Relaxed structures from a DFT study of these cases:
- HfCl4 adsorbed on a full inhibitor layer of ethanethiol (bound by EtSH + OH* → C2H5S* + H2O; 3.3 per nm²) on amorphous HfO2 with 6.7 OH per nm²
- the reaction O-H* + HfCl4 → O-HfCl3* + HCl at a full inhibitor layer of ethanethiol (bound by EtSH + OH* → C2H5S* + H2O; 3.3 per nm²) on amorphous HfO2 with 6.7 OH per nm²
- the reaction [C2H5S]* + HfCl4 → Cl* + [C2H5S]HfCl3 at a full inhibitor layer of ethanethiol (bound by EtSH + OH* → C2H5S* + H2O; 3.3 per nm²) on amorphous HfO2 with 6.7 OH per nm²
- the reaction HfCl4 → HfCl3* + Cl* at a full inhibitor layer of ethanethiol (bound by EtSH + OH* → C2H5S* + H2O; 3.3 per nm²) on amorphous HfO2 with 6.7 OH per nm²
- HfCl4 adsorbed on a full inhibitor layer of ethanethiol (bound by EtSH + OH* → C2H5S* + H2O; 3.3 per nm²), less one molecule per cell, on amorphous HfO2 with 6.7 OH per nm²
- the reaction [C2H5S]* + HfCl4 → Cl* + [C2H5S]HfCl3 at a full inhibitor layer of ethanethiol (bound by EtSH + OH* → C2H5S* + H2O; 3.3 per nm²), less one molecule per cell, on amorphous HfO2 with 6.7 OH per nm²
- the reaction O-H* + HfCl4 → O-HfCl3* + HCl at a full inhibitor layer of ethanethiol (bound by EtSH + OH* → C2H5S* + H2O; 3.3 per nm²), less one molecule per cell, on amorphous HfO2 with 6.7 OH per nm²

They can include metastable forms and reference structures, such as a clean host or a free molecule. Learned potentials proposed many of the starting structures, and made any amorphous part.

A slab (C8Cl4H30Hf29O59S4), relaxed in r2SCAN+rVV10 with the first 49 atoms held:
134
Lattice="11.0452 0 0 -0.3012 10.8186 0 0 0 30" pbc="T T F"
H 3.936 6.808 6
O 4.147 7.473 6.655
H 0.503 1.544 7.021
H 2.618 3.776 7.005
O 1.034 0.885 7.479
O 1.971 3.436 7.627
H 6.892 8.544 7.691
O 1.544 9.102 7.87
O 9.528 8.735 8.066
Hf 3.057 7.979 8.209
H 4.377 10.627 8.22
O 2.018 6.307 8.3
O 4.565 9.685 8.312
O 6.901 8.257 8.61
Hf -0.088 9.996 8.559
O 10.165 4.413 8.75
Hf 2.333 1.742 8.914
O 4.261 1.958 8.916
Hf 1.026 4.792 8.981
H 6.879 6.044 8.958
O 9.872 0.572 9.287
O 6.962 5.309 9.578
O 7.571 2.533 9.751
Hf 8.725 8.243 9.782
O 1.72 0.124 9.932
Hf 5.617 9.168 10.042
O 1.548 3.061 10.13
Hf 8.717 4.309 10.109
O 3.958 7.954 10.117
Hf 5.618 2.347 10.356
O 9.403 6.454 10.389
O 10.53 9.066 10.431
O 5.564 0.263 10.567
Hf 8.797 1.012 10.78
O 7.66 9.826 10.836
O 0.983 5.385 10.872
O 5.046 4.194 10.951
O 6.887 7.56 10.973
O 9.74 2.813 11.216
Hf 6.206 5.764 11.69
O 1.466 8.172 11.661
Hf 0.733 10.249 11.7
Hf -0.152 6.857 11.828
Hf 0.517 3.438 11.92
O 7.726 4.499 11.956
O 4.279 2.079 12.061
O 6.846 1.814 12.203
Hf 3.387 7.977 12.179
O 5.192 9.052 12.168
O 9.96 0.191 12.265
O 1.002 1.5 12.358
O 4.177 6.151 12.359
O 10.28 5.032 12.597
O 2.795 10.177 12.592
Hf 5.142 0.322 12.693
Hf 7.381 8.72 12.735
Hf 4.014 3.962 12.793
O 9.394 8.117 12.8
O 2.033 4.158 13.197
O 6.83 6.869 13.407
O 6.665 10.444 13.548
Hf 7.354 3.178 13.602
O 5.762 4.399 13.6
O 0.416 9.89 13.711
O 0.388 6.849 13.908
Hf 10.768 1.069 13.991
O 8.824 1.795 14.303
O -0.039 3.139 14.251
O 3.047 8.052 14.275
O 3.768 2.796 14.54
O 4.4 0.155 14.636
Hf 10.276 5.127 14.575
Hf 10.132 8.605 14.748
Hf 2.219 10.082 14.748
O 8.272 4.761 14.764
O 7.895 8.693 14.922
O 6.396 1.897 14.974
O 1.561 1.157 15.051
Hf 7.885 0.253 15.172
Hf 1.911 3.311 15.151
H 4.926 7.458 15.192
Hf 7.501 6.649 15.262
Hf 1.882 6.822 15.41
O 9.571 10.531 15.352
O 3.312 5.232 15.534
O 9.513 6.822 15.606
O 0.818 5.024 15.831
O 0.909 8.592 15.831
O 5.507 7.04 15.855
Hf 4.598 1.714 15.989
H 8.1 3.673 16.686
O 5.209 3.632 16.846
O 2.773 2.639 16.944
Hf 4.508 5.621 17.024
H 6.087 3.495 17.218
O 2.903 7.031 17.23
S 3.149 10.413 17.207
S 6.823 0.82 17.386
H 1.207 0.356 17.606
C 8.124 4.025 17.715
H 10.081 4.957 17.662
H 2.999 7.894 17.663
H 2.946 3.146 17.753
S 7.215 5.623 17.79
H 7.882 9.019 17.971
H 10.077 3.246 18.129
C 9.538 4.195 18.222
C 1.698 10.809 18.261
H 7.588 3.322 18.351
H 0.927 8.795 18.415
H 8.952 10.362 18.416
H 1.146 5.444 18.466
C 8.074 9.788 18.724
H 2.304 0.812 18.91
C 6.867 10.686 18.901
Cl 5.245 7.676 18.971
C 1.254 9.604 19.07
H 5.97 10.124 19.151
H 9.536 4.486 19.272
S 3.879 4.682 19.369
C 1.194 5.325 19.548
H 7.337 0.613 19.68
H 2.063 9.241 19.709
H 8.304 9.277 19.659
H 0.416 9.875 19.717
H 0.973 4.283 19.789
H 2.779 6.771 19.878
H 0.416 5.947 19.996
C 2.547 5.728 20.087
Hf 6.169 5.839 20.369
Cl 6.854 3.603 20.724
Cl 8.189 6.888 20.975
H 2.612 5.577 21.163
Cl 5.001 6.314 22.324

A slab (C6ClH25Hf28O59S3), relaxed in r2SCAN+rVV10 with the first 49 atoms held:
122
Lattice="11.0452 0 0 -0.3012 10.8186 0 0 0 30" pbc="T T F"
H 3.936 6.808 6
O 4.147 7.473 6.655
H 0.503 1.544 7.021
H 2.618 3.776 7.005
O 1.034 0.885 7.479
O 1.971 3.436 7.627
H 6.892 8.544 7.691
O 1.544 9.102 7.87
O 9.528 8.735 8.066
Hf 3.057 7.979 8.209
H 4.377 10.627 8.22
O 2.018 6.307 8.3
O 4.565 9.685 8.312
O 6.901 8.257 8.61
Hf -0.088 9.996 8.559
O 10.165 4.413 8.75
Hf 2.333 1.742 8.914
O 4.261 1.958 8.916
Hf 1.026 4.792 8.981
H 6.879 6.044 8.958
O 9.872 0.572 9.287
O 6.962 5.309 9.578
O 7.571 2.533 9.751
Hf 8.725 8.243 9.782
O 1.72 0.124 9.932
Hf 5.617 9.168 10.042
O 1.548 3.061 10.13
Hf 8.717 4.309 10.109
O 3.958 7.954 10.117
Hf 5.618 2.347 10.356
O 9.403 6.454 10.389
O 10.53 9.066 10.431
O 5.564 0.263 10.567
Hf 8.797 1.012 10.78
O 7.66 9.826 10.836
O 0.983 5.385 10.872
O 5.046 4.194 10.951
O 6.887 7.56 10.973
O 9.74 2.813 11.216
Hf 6.206 5.764 11.69
O 1.466 8.172 11.661
Hf 0.733 10.249 11.7
Hf -0.152 6.857 11.828
Hf 0.517 3.438 11.92
O 7.726 4.499 11.956
O 4.279 2.079 12.061
O 6.846 1.814 12.203
Hf 3.387 7.977 12.179
O 5.192 9.052 12.168
O 9.973 0.189 12.258
O 1.009 1.502 12.36
O 4.177 6.151 12.361
O 10.279 5.032 12.61
O 2.802 10.185 12.593
Hf 5.133 0.317 12.683
Hf 7.375 8.714 12.736
Hf 4.022 3.961 12.799
O 9.395 8.119 12.797
O 2.038 4.139 13.189
O 6.823 6.868 13.397
O 6.661 10.447 13.538
Hf 7.38 3.184 13.596
O 5.774 4.391 13.605
O 0.427 9.896 13.712
O 0.391 6.85 13.909
Hf 10.779 1.072 13.991
O 8.842 1.794 14.277
O -0.027 3.142 14.259
O 3.033 8.062 14.266
O 3.786 2.778 14.534
O 4.419 0.163 14.643
Hf 10.275 5.125 14.593
Hf 10.129 8.609 14.74
Hf 2.226 10.094 14.747
O 8.273 4.735 14.836
O 7.891 8.701 14.918
O 6.459 1.919 15.019
O 1.572 1.164 15.063
Hf 1.929 3.322 15.143
H 4.852 7.436 15.122
Hf 7.884 0.255 15.151
Hf 7.497 6.652 15.272
O 9.576 10.533 15.346
O 3.285 5.213 15.449
Hf 1.876 6.836 15.419
O 9.513 6.829 15.604
O 5.442 7.024 15.78
O 0.906 8.601 15.834
O 0.813 5.026 15.851
Hf 4.645 1.719 15.992
O 5.372 3.631 16.783
H 6.335 3.623 16.765
O 2.887 2.696 16.934
Hf 4.495 5.541 16.943
O 3.024 7.11 17.155
S 3.13 10.433 17.222
S 6.781 0.575 17.409
H 8.2 4.036 17.521
H 3.112 8 17.535
H 1.213 0.464 17.56
H 2.962 3.17 17.778
S 6.988 6.111 17.766
H 6.002 9.075 17.852
H 9.915 5.767 18.115
H 8.504 9.281 18.071
C 1.962 0.047 18.235
H 0.799 8.888 18.305
C 8.033 4.724 18.355
C 6.453 9.876 18.439
H 2.279 0.839 18.914
C 9.36 5.235 18.889
C 7.847 9.514 18.913
C 1.129 9.665 18.995
H 7.458 4.201 19.12
Cl 3.666 4.851 19.131
H 9.971 4.398 19.234
H 5.786 10.091 19.275
H 8.296 10.337 19.473
H 7.805 8.632 19.554
H 0.276 9.963 19.61
H 9.206 5.915 19.727
H 1.89 9.244 19.657

A slab (C6Cl4H26Hf29O60S3), relaxed in r2SCAN+rVV10 with the first 49 atoms held:
128
Lattice="11.0452 0 0 -0.3012 10.8186 0 0 0 30" pbc="T T F"
H 3.936 6.808 6
O 4.147 7.473 6.655
H 0.503 1.544 7.021
H 2.618 3.776 7.005
O 1.034 0.885 7.479
O 1.971 3.436 7.627
H 6.892 8.544 7.691
O 1.544 9.102 7.87
O 9.528 8.735 8.066
Hf 3.057 7.979 8.209
H 4.377 10.627 8.22
O 2.018 6.307 8.3
O 4.565 9.685 8.312
O 6.901 8.257 8.61
Hf -0.088 9.996 8.559
O 10.165 4.413 8.75
Hf 2.333 1.742 8.914
O 4.261 1.958 8.916
Hf 1.026 4.792 8.981
H 6.879 6.044 8.958
O 9.872 0.572 9.287
O 6.962 5.309 9.578
O 7.571 2.533 9.751
Hf 8.725 8.243 9.782
O 1.72 0.124 9.932
Hf 5.617 9.168 10.042
O 1.548 3.061 10.13
Hf 8.717 4.309 10.109
O 3.958 7.954 10.117
Hf 5.618 2.347 10.356
O 9.403 6.454 10.389
O 10.53 9.066 10.431
O 5.564 0.263 10.567
Hf 8.797 1.012 10.78
O 7.66 9.826 10.836
O 0.983 5.385 10.872
O 5.046 4.194 10.951
O 6.887 7.56 10.973
O 9.74 2.813 11.216
Hf 6.206 5.764 11.69
O 1.466 8.172 11.661
Hf 0.733 10.249 11.7
Hf -0.152 6.857 11.828
Hf 0.517 3.438 11.92
O 7.726 4.499 11.956
O 4.279 2.079 12.061
O 6.846 1.814 12.203
Hf 3.387 7.977 12.179
O 5.192 9.052 12.168
O 9.994 0.186 12.245
O 1.019 1.507 12.35
O 4.176 6.143 12.359
O 10.312 5.043 12.641
O 2.813 10.19 12.591
Hf 5.137 0.297 12.667
Hf 7.384 8.728 12.744
Hf 4.046 3.955 12.798
O 9.406 8.115 12.799
O 2.073 4.136 13.177
O 6.791 6.89 13.385
O 6.665 10.472 13.529
Hf 7.423 3.184 13.563
O 5.781 4.366 13.608
O 0.439 9.896 13.71
Hf 10.81 1.078 13.985
O 0.383 6.84 13.977
O 8.873 1.775 14.214
O 0.024 3.171 14.245
O 3.037 8.082 14.265
O 4.458 0.146 14.646
O 8.26 4.815 14.582
O 3.829 2.811 14.703
Hf 10.228 5.119 14.65
Hf 10.125 8.581 14.758
Hf 2.228 10.12 14.751
O 7.896 8.749 14.892
O 1.632 1.177 15.02
Hf 7.961 0.211 15.143
O 6.548 1.965 15.069
Hf 1.939 3.362 15.126
Hf 7.399 6.579 15.243
H 4.834 7.635 15.256
O 9.632 10.537 15.35
Hf 1.91 6.897 15.457
O 3.183 5.205 15.555
O 9.415 6.825 15.613
O 5.433 7.12 15.818
O 0.922 8.66 15.85
Hf 4.844 1.662 15.97
O 0.745 5.105 16.053
O 6.599 5.245 16.668
Cl 9.367 3.57 16.988
H 7.11 4.493 16.995
Hf 4.549 5.599 17.048
O 1.448 2.872 17.103
O 3.084 7.208 17.136
O 4.68 3.359 17.279
S 3.126 10.548 17.252
S 6.867 0.482 17.394
H 1.38 1.951 17.375
H 3.23 8.077 17.54
H 1.083 0.143 17.621
H 8.477 9.011 17.718
H 5.951 8.994 17.775
Hf 0.377 4.402 18.082
H 4.589 3.186 18.225
C 1.939 0.031 18.295
C 6.525 9.729 18.339
C 7.929 9.238 18.637
Cl 10.6 6.532 18.717
H 1.234 8.768 18.708
H 2.101 0.957 18.853
Cl 2.652 4.876 18.941
S 5.569 6.452 19.154
H 7.874 8.318 19.222
H 8.502 9.983 19.19
C 1.383 9.701 19.25
H 5.978 9.95 19.256
H 4.173 8.343 19.617
H 0.477 9.902 19.828
Cl -0.078 2.987 19.92
H 2.211 9.58 19.949
C 4.429 7.443 20.183
H 3.51 6.882 20.345
H 6.002 8.38 21.345
C 5.079 7.82 21.503
H 5.327 6.929 22.08
H 4.4 8.436 22.098

A slab (C6Cl4H26Hf29O60S3), relaxed in r2SCAN+rVV10 with the first 49 atoms held:
128
Lattice="11.0452 0 0 -0.3012 10.8186 0 0 0 30" pbc="T T F"
H 3.936 6.808 6
O 4.147 7.473 6.655
H 0.503 1.544 7.021
H 2.618 3.776 7.005
O 1.034 0.885 7.479
O 1.971 3.436 7.627
H 6.892 8.544 7.691
O 1.544 9.102 7.87
O 9.528 8.735 8.066
Hf 3.057 7.979 8.209
H 4.377 10.627 8.22
O 2.018 6.307 8.3
O 4.565 9.685 8.312
O 6.901 8.257 8.61
Hf -0.088 9.996 8.559
O 10.165 4.413 8.75
Hf 2.333 1.742 8.914
O 4.261 1.958 8.916
Hf 1.026 4.792 8.981
H 6.879 6.044 8.958
O 9.872 0.572 9.287
O 6.962 5.309 9.578
O 7.571 2.533 9.751
Hf 8.725 8.243 9.782
O 1.72 0.124 9.932
Hf 5.617 9.168 10.042
O 1.548 3.061 10.13
Hf 8.717 4.309 10.109
O 3.958 7.954 10.117
Hf 5.618 2.347 10.356
O 9.403 6.454 10.389
O 10.53 9.066 10.431
O 5.564 0.263 10.567
Hf 8.797 1.012 10.78
O 7.66 9.826 10.836
O 0.983 5.385 10.872
O 5.046 4.194 10.951
O 6.887 7.56 10.973
O 9.74 2.813 11.216
Hf 6.206 5.764 11.69
O 1.466 8.172 11.661
Hf 0.733 10.249 11.7
Hf -0.152 6.857 11.828
Hf 0.517 3.438 11.92
O 7.726 4.499 11.956
O 4.279 2.079 12.061
O 6.846 1.814 12.203
Hf 3.387 7.977 12.179
O 5.192 9.052 12.168
O 9.994 0.186 12.244
O 1.019 1.506 12.349
O 4.176 6.142 12.359
O 10.311 5.042 12.639
O 2.813 10.189 12.59
Hf 5.138 0.298 12.667
Hf 7.385 8.728 12.744
Hf 4.046 3.954 12.799
O 9.406 8.114 12.8
O 2.073 4.136 13.179
O 6.787 6.891 13.384
O 6.667 10.471 13.528
Hf 7.424 3.185 13.564
O 5.78 4.365 13.611
O 0.439 9.895 13.709
Hf 10.81 1.078 13.985
O 0.384 6.838 13.977
O 8.874 1.776 14.214
O 0.023 3.172 14.244
O 3.036 8.08 14.266
O 4.459 0.145 14.644
O 8.258 4.818 14.581
Hf 10.227 5.12 14.649
O 3.827 2.81 14.708
Hf 2.228 10.118 14.749
Hf 10.126 8.581 14.759
O 7.896 8.747 14.892
O 1.631 1.176 15.017
Hf 7.959 0.215 15.142
O 6.549 1.961 15.065
Hf 1.936 3.36 15.13
Hf 7.4 6.586 15.24
H 4.834 7.64 15.261
O 9.631 10.537 15.348
Hf 1.91 6.894 15.461
O 3.181 5.199 15.567
O 9.417 6.826 15.612
O 5.433 7.126 15.825
O 0.922 8.659 15.85
Hf 4.848 1.662 15.971
O 0.741 5.103 16.054
O 6.613 5.276 16.69
Cl 9.356 3.569 16.987
H 7.128 4.527 17.02
O 1.429 2.862 17.1
Hf 4.553 5.602 17.054
O 3.085 7.21 17.141
S 3.135 10.546 17.24
O 4.703 3.361 17.273
S 6.866 0.473 17.395
H 1.363 1.94 17.37
H 3.251 8.084 17.526
H 1.097 0.115 17.677
H 5.944 8.976 17.708
H 8.473 9.005 17.75
Hf 0.367 4.398 18.083
H 4.718 3.192 18.224
C 1.977 0.02 18.324
C 6.494 9.699 18.309
Cl 10.602 6.533 18.719
C 7.887 9.208 18.652
H 1.288 8.759 18.761
H 2.145 0.953 18.868
Cl 2.641 4.863 18.927
S 5.552 6.398 19.191
H 7.812 8.276 19.215
H 5.908 9.9 19.206
H 8.434 9.944 19.244
C 1.473 9.691 19.294
Cl 10.956 2.988 19.924
H 3.395 7.228 19.91
H 2.346 9.566 19.937
H 0.607 9.895 19.928
C 4.381 7.164 20.371
H 4.742 8.182 20.539
H 3.942 5.392 21.525
C 4.315 6.404 21.683
H 5.303 6.335 22.142
H 3.644 6.911 22.381

A slab (C6H26Hf28O60S3), relaxed in r2SCAN+rVV10 with the first 49 atoms held:
123
Lattice="11.0452 0 0 -0.3012 10.8186 0 0 0 30" pbc="T T F"
H 3.936 6.808 6
O 4.147 7.473 6.655
H 0.503 1.544 7.021
H 2.618 3.776 7.005
O 1.034 0.885 7.479
O 1.971 3.436 7.627
H 6.892 8.544 7.691
O 1.544 9.102 7.87
O 9.528 8.735 8.066
Hf 3.057 7.979 8.209
H 4.377 10.627 8.22
O 2.018 6.307 8.3
O 4.565 9.685 8.312
O 6.901 8.257 8.61
Hf -0.088 9.996 8.559
O 10.165 4.413 8.75
Hf 2.333 1.742 8.914
O 4.261 1.958 8.916
Hf 1.026 4.792 8.981
H 6.879 6.044 8.958
O 9.872 0.572 9.287
O 6.962 5.309 9.578
O 7.571 2.533 9.751
Hf 8.725 8.243 9.782
O 1.72 0.124 9.932
Hf 5.617 9.168 10.042
O 1.548 3.061 10.13
Hf 8.717 4.309 10.109
O 3.958 7.954 10.117
Hf 5.618 2.347 10.356
O 9.403 6.454 10.389
O 10.53 9.066 10.431
O 5.564 0.263 10.567
Hf 8.797 1.012 10.78
O 7.66 9.826 10.836
O 0.983 5.385 10.872
O 5.046 4.194 10.951
O 6.887 7.56 10.973
O 9.74 2.813 11.216
Hf 6.206 5.764 11.69
O 1.466 8.172 11.661
Hf 0.733 10.249 11.7
Hf -0.152 6.857 11.828
Hf 0.517 3.438 11.92
O 7.726 4.499 11.956
O 4.279 2.079 12.061
O 6.846 1.814 12.203
Hf 3.387 7.977 12.179
O 5.192 9.052 12.168
O 9.971 0.188 12.259
O 1.006 1.501 12.36
O 4.185 6.154 12.364
O 10.283 5.033 12.614
O 2.802 10.187 12.589
Hf 5.128 0.316 12.681
Hf 7.384 8.719 12.732
Hf 4.026 3.961 12.807
O 9.402 8.122 12.797
O 2.042 4.133 13.184
O 6.859 6.857 13.382
O 6.659 10.449 13.534
Hf 7.387 3.183 13.595
O 5.778 4.396 13.623
O 0.427 9.895 13.714
O 0.386 6.851 13.917
Hf 10.779 1.073 13.994
O 8.842 1.792 14.276
O -0.024 3.144 14.267
O 3.031 8.069 14.26
O 3.79 2.766 14.532
O 4.42 0.159 14.644
Hf 10.275 5.126 14.598
Hf 10.129 8.604 14.745
Hf 2.224 10.091 14.746
O 8.282 4.73 14.82
O 7.894 8.709 14.91
O 6.467 1.927 15.045
H 4.828 7.584 15.047
Hf 7.881 0.249 15.149
O 1.575 1.165 15.062
Hf 1.937 3.324 15.147
Hf 7.475 6.653 15.262
O 9.578 10.533 15.348
O 3.303 5.219 15.409
Hf 1.886 6.824 15.415
O 9.49 6.831 15.624
O 5.432 7.188 15.699
O 0.912 8.593 15.835
O 0.822 5.031 15.855
Hf 4.634 1.713 15.999
H 6.313 3.607 16.597
O 5.366 3.62 16.784
Hf 4.609 5.608 16.826
O 2.88 2.695 16.943
O 6.774 5.894 17.116
O 3.064 7.101 17.144
S 3.097 10.429 17.227
S 6.751 0.46 17.41
H 1.162 0.433 17.495
H 3.171 8.019 17.453
H 5.771 8.98 17.59
H 3.019 3.263 17.727
H 7.275 5.323 17.705
H 8.289 8.92 17.76
C 1.903 0.05 18.197
H 0.777 8.878 18.308
C 6.31 9.656 18.254
C 7.665 9.096 18.64
H 2.196 0.868 18.854
C 1.074 9.683 18.981
S 4.024 4.844 19.14
H 5.686 9.831 19.131
H 7.538 8.142 19.158
H 8.204 9.779 19.297
H 2.212 6.415 19.382
H 4.252 7.831 19.642
H 0.2 9.984 19.564
H 1.826 9.3 19.673
C 3.025 6.09 20.03
C 3.861 7.269 20.494
H 2.593 5.569 20.885
H 4.71 6.935 21.092
H 3.262 7.953 21.101

A slab (C6H26Hf28O60S3), relaxed in r2SCAN+rVV10 with the first 49 atoms held:
123
Lattice="11.0452 0 0 -0.3012 10.8186 0 0 0 30" pbc="T T F"
H 3.936 6.808 6
O 4.147 7.473 6.655
H 0.503 1.544 7.021
H 2.618 3.776 7.005
O 1.034 0.885 7.479
O 1.971 3.436 7.627
H 6.892 8.544 7.691
O 1.544 9.102 7.87
O 9.528 8.735 8.066
Hf 3.057 7.979 8.209
H 4.377 10.627 8.22
O 2.018 6.307 8.3
O 4.565 9.685 8.312
O 6.901 8.257 8.61
Hf -0.088 9.996 8.559
O 10.165 4.413 8.75
Hf 2.333 1.742 8.914
O 4.261 1.958 8.916
Hf 1.026 4.792 8.981
H 6.879 6.044 8.958
O 9.872 0.572 9.287
O 6.962 5.309 9.578
O 7.571 2.533 9.751
Hf 8.725 8.243 9.782
O 1.72 0.124 9.932
Hf 5.617 9.168 10.042
O 1.548 3.061 10.13
Hf 8.717 4.309 10.109
O 3.958 7.954 10.117
Hf 5.618 2.347 10.356
O 9.403 6.454 10.389
O 10.53 9.066 10.431
O 5.564 0.263 10.567
Hf 8.797 1.012 10.78
O 7.66 9.826 10.836
O 0.983 5.385 10.872
O 5.046 4.194 10.951
O 6.887 7.56 10.973
O 9.74 2.813 11.216
Hf 6.206 5.764 11.69
O 1.466 8.172 11.661
Hf 0.733 10.249 11.7
Hf -0.152 6.857 11.828
Hf 0.517 3.438 11.92
O 7.726 4.499 11.956
O 4.279 2.079 12.061
O 6.846 1.814 12.203
Hf 3.387 7.977 12.179
O 5.192 9.052 12.168
O 9.962 0.186 12.262
O 1.004 1.496 12.36
O 4.179 6.15 12.362
O 10.286 5.032 12.601
O 2.798 10.184 12.591
Hf 5.133 0.318 12.687
Hf 7.382 8.721 12.733
Hf 4.034 3.963 12.806
O 9.396 8.115 12.795
O 2.054 4.128 13.177
O 6.837 6.863 13.382
O 6.658 10.451 13.536
Hf 7.379 3.18 13.608
O 5.779 4.406 13.632
O 0.418 9.887 13.71
O 0.386 6.85 13.912
Hf 10.77 1.069 13.992
O -0.018 3.144 14.247
O 8.835 1.791 14.295
O 3.034 8.068 14.265
O 3.814 2.798 14.573
Hf 10.277 5.128 14.583
O 4.406 0.147 14.651
Hf 10.123 8.601 14.744
Hf 2.215 10.079 14.74
O 8.299 4.726 14.777
O 7.891 8.714 14.904
O 6.441 1.914 15.024
O 1.552 1.154 15.066
Hf 1.93 3.33 15.14
Hf 7.878 0.241 15.157
Hf 7.474 6.632 15.245
H 4.865 7.698 15.195
O 3.297 5.201 15.449
Hf 1.891 6.812 15.408
O 9.576 10.53 15.354
O 9.484 6.826 15.61
O 0.812 5.023 15.849
O 5.469 7.226 15.794
O 0.907 8.586 15.835
Hf 4.653 1.71 16.004
Hf 4.632 5.623 16.859
O 2.779 2.655 16.963
O 5.224 3.54 17.023
O 6.789 5.652 16.968
O 3.024 7.049 17.145
H 7.148 4.78 17.165
S 3.103 10.398 17.228
S 6.748 0.441 17.425
H 2.221 1.995 17.387
H 1.091 0.18 17.575
H 3.13 7.905 17.587
H 5.7 8.977 17.579
H 8.223 8.839 17.654
H 5.14 3.456 17.988
C 6.284 9.618 18.237
C 1.603 10.704 18.244
H 0.952 8.655 18.378
C 7.63 8.999 18.559
H 2.132 0.715 18.92
H 2.284 4.831 18.95
H 7.481 8.029 19.041
C 1.212 9.475 19.047
H 5.699 9.787 19.141
H 8.213 9.635 19.227
S 4.574 5.537 19.356
C 2.777 5.413 19.732
H 2.361 6.42 19.701
H 2.03 9.159 19.699
H 0.344 9.696 19.672
H 2.955 3.76 21.116
C 2.556 4.774 21.091
H 1.488 4.73 21.32
H 3.052 5.346 21.875

A slab (C6H26Hf28O60S3), relaxed in r2SCAN+rVV10 with the first 49 atoms held:
123
Lattice="11.0452 0 0 -0.3012 10.8186 0 0 0 30" pbc="T T F"
H 3.936 6.808 6
O 4.147 7.473 6.655
H 0.503 1.544 7.021
H 2.618 3.776 7.005
O 1.034 0.885 7.479
O 1.971 3.436 7.627
H 6.892 8.544 7.691
O 1.544 9.102 7.87
O 9.528 8.735 8.066
Hf 3.057 7.979 8.209
H 4.377 10.627 8.22
O 2.018 6.307 8.3
O 4.565 9.685 8.312
O 6.901 8.257 8.61
Hf -0.088 9.996 8.559
O 10.165 4.413 8.75
Hf 2.333 1.742 8.914
O 4.261 1.958 8.916
Hf 1.026 4.792 8.981
H 6.879 6.044 8.958
O 9.872 0.572 9.287
O 6.962 5.309 9.578
O 7.571 2.533 9.751
Hf 8.725 8.243 9.782
O 1.72 0.124 9.932
Hf 5.617 9.168 10.042
O 1.548 3.061 10.13
Hf 8.717 4.309 10.109
O 3.958 7.954 10.117
Hf 5.618 2.347 10.356
O 9.403 6.454 10.389
O 10.53 9.066 10.431
O 5.564 0.263 10.567
Hf 8.797 1.012 10.78
O 7.66 9.826 10.836
O 0.983 5.385 10.872
O 5.046 4.194 10.951
O 6.887 7.56 10.973
O 9.74 2.813 11.216
Hf 6.206 5.764 11.69
O 1.466 8.172 11.661
Hf 0.733 10.249 11.7
Hf -0.152 6.857 11.828
Hf 0.517 3.438 11.92
O 7.726 4.499 11.956
O 4.279 2.079 12.061
O 6.846 1.814 12.203
Hf 3.387 7.977 12.179
O 5.192 9.052 12.168
O 9.97 0.189 12.259
O 1.005 1.501 12.36
O 4.185 6.154 12.366
O 10.284 5.033 12.615
O 2.802 10.188 12.588
Hf 5.129 0.315 12.681
Hf 7.385 8.718 12.733
Hf 4.027 3.96 12.807
O 9.403 8.123 12.798
O 2.042 4.13 13.185
O 6.863 6.856 13.379
O 6.66 10.449 13.535
Hf 7.388 3.183 13.595
O 5.778 4.395 13.623
O 0.426 9.894 13.714
O 0.385 6.851 13.918
Hf 10.779 1.073 13.994
O 8.842 1.793 14.275
O -0.024 3.144 14.269
O 3.028 8.07 14.257
O 3.793 2.767 14.534
O 4.421 0.16 14.643
Hf 10.275 5.125 14.599
Hf 10.129 8.604 14.748
Hf 2.224 10.092 14.742
O 8.282 4.729 14.821
O 7.895 8.707 14.912
H 4.825 7.565 15.026
O 1.574 1.166 15.063
O 6.471 1.93 15.051
Hf 1.938 3.321 15.149
Hf 7.881 0.25 15.151
Hf 7.474 6.653 15.262
O 9.577 10.534 15.348
O 3.301 5.217 15.408
Hf 1.886 6.826 15.415
O 9.491 6.83 15.625
O 5.429 7.172 15.68
O 0.911 8.594 15.838
O 0.823 5.031 15.858
Hf 4.638 1.714 15.999
H 6.318 3.609 16.603
O 5.374 3.618 16.801
Hf 4.605 5.605 16.824
O 2.884 2.692 16.944
O 6.771 5.904 17.123
O 3.074 7.111 17.13
S 3.103 10.425 17.211
S 6.756 0.42 17.416
H 3.178 8.027 17.446
H 1.139 0.331 17.518
H 5.627 8.986 17.527
H 3.034 3.271 17.72
H 7.276 5.343 17.716
H 7.295 9.106 18.102
C 1.923 0.02 18.209
C 6.304 9.563 18.157
H 0.915 8.811 18.44
H 2.193 0.883 18.817
S 3.957 4.866 19.13
C 1.183 9.665 19.064
H 1.9 6.115 19.236
C 5.812 9.625 19.589
H 4.819 10.074 19.631
H 0.308 9.944 19.657
H 1.974 9.359 19.752
C 2.763 6.029 19.895
H 3.233 7.013 19.948
H 5.751 8.614 20.003
H 6.484 10.214 20.214
H 1.886 4.568 21.226
C 2.357 5.551 21.276
H 1.646 6.25 21.723
H 3.222 5.473 21.935
